Relaxed structures: P63/mmc NiSb(0001) on P63mc CdBr2(0001) [4H polytype]

1 cell of NiSb(0001) on 1 of CdBr2(0001), with [1-210] along [11-20]; the film is strained by +1.9% and +1.9% in the plane and −1.6% along its normal. The learned potential PET-MAD placed the film on the substrate, for up to three pairs of terminations. DFT then relaxed up to 6 Å on each side of the interface, with the rest of the substrate held and the rest of the film rigid, and the same atoms of each slab alone.

The interface (8 Br, 4 Cd, 5 Ni and 5 Sb atoms), relaxed in r2SCAN+rVV10:
22
Lattice="3.99 0 0 -1.995 3.4554 0 0 0 50.4" pbc="T T F"
Br 0 2.3 7.561
Cd 1.996 1.148 9.122
Br 1.995 3.451 10.683
Br 1.995 1.152 13.825
Cd 0 2.304 15.396
Br 0 0 16.966
Br 0 2.304 20.131
Cd 1.995 1.152 21.702
Br 0 0 23.273
Br 2.001 1.15 26.369
Cd 0.006 2.302 27.908
Br -1.989 3.454 29.563
Ni -1.968 3.443 31.881
Sb 0.027 2.292 32.901
Ni -1.975 3.448 34.27
Sb 2.011 1.146 35.462
Ni -1.979 3.45 36.746
Sb 0.016 2.298 38.001
Ni -1.977 3.449 39.223
Sb 2.012 1.15 40.564
Ni -1.976 3.451 41.733
Sb 0.019 2.297 42.901

The strained slab of P63/mmc NiSb(0001) alone (5 Ni and 5 Sb atoms), relaxed in r2SCAN+rVV10:
10
Lattice="3.99 0 0 -1.995 3.4554 0 0 0 24" pbc="T T F"
Ni -1.946 3.433 6.457
Sb 0.047 2.283 7.357
Ni -1.981 3.453 8.879
Sb 2.012 1.148 10.039
Ni -1.975 3.449 11.337
Sb 0.02 2.297 12.592
Ni -1.974 3.449 13.815
Sb 2.016 1.149 15.155
Ni -1.972 3.45 16.325
Sb 0.023 2.296 17.493

The interface (8 Br, 4 Cd, 5 Ni and 5 Sb atoms), relaxed in r2SCAN+rVV10:
22
Lattice="3.99 0 0 -1.995 3.4554 0 0 0 50.4" pbc="T T F"
Br 0 2.3 7.14
Cd 1.996 1.148 8.7
Br 1.995 3.451 10.261
Br 1.995 1.152 13.404
Cd 0 2.304 14.974
Br 0 0 16.545
Br 0 2.304 19.71
Cd 1.995 1.152 21.281
Br 0 0 22.851
Br 1.991 1.122 25.923
Cd -0.004 2.272 27.484
Br 1.991 3.421 29.05
Sb 1.987 1.099 32.251
Ni -0.008 2.25 33.491
Sb 1.985 3.402 34.618
Ni -0.004 2.246 36.022
Sb 1.993 1.093 37.239
Ni -0.002 2.244 38.494
Sb 1.993 3.399 39.758
Ni -0.002 2.247 40.953
Sb 1.994 1.088 42.422
Ni 0.001 2.239 43.321

The strained slab of P63/mmc NiSb(0001) alone (5 Ni and 5 Sb atoms), relaxed in r2SCAN+rVV10:
10
Lattice="3.99 0 0 -1.995 3.4554 0 0 0 24" pbc="T T F"
Sb 1.982 1.088 6.406
Ni -0.014 2.24 7.667
Sb 1.979 3.393 8.782
Ni -0.011 2.238 10.194
Sb 1.988 1.084 11.41
Ni -0.007 2.236 12.665
Sb 1.987 3.39 13.929
Ni -0.007 2.239 15.124
Sb 1.989 1.079 16.593
Ni -0.004 2.23 17.492
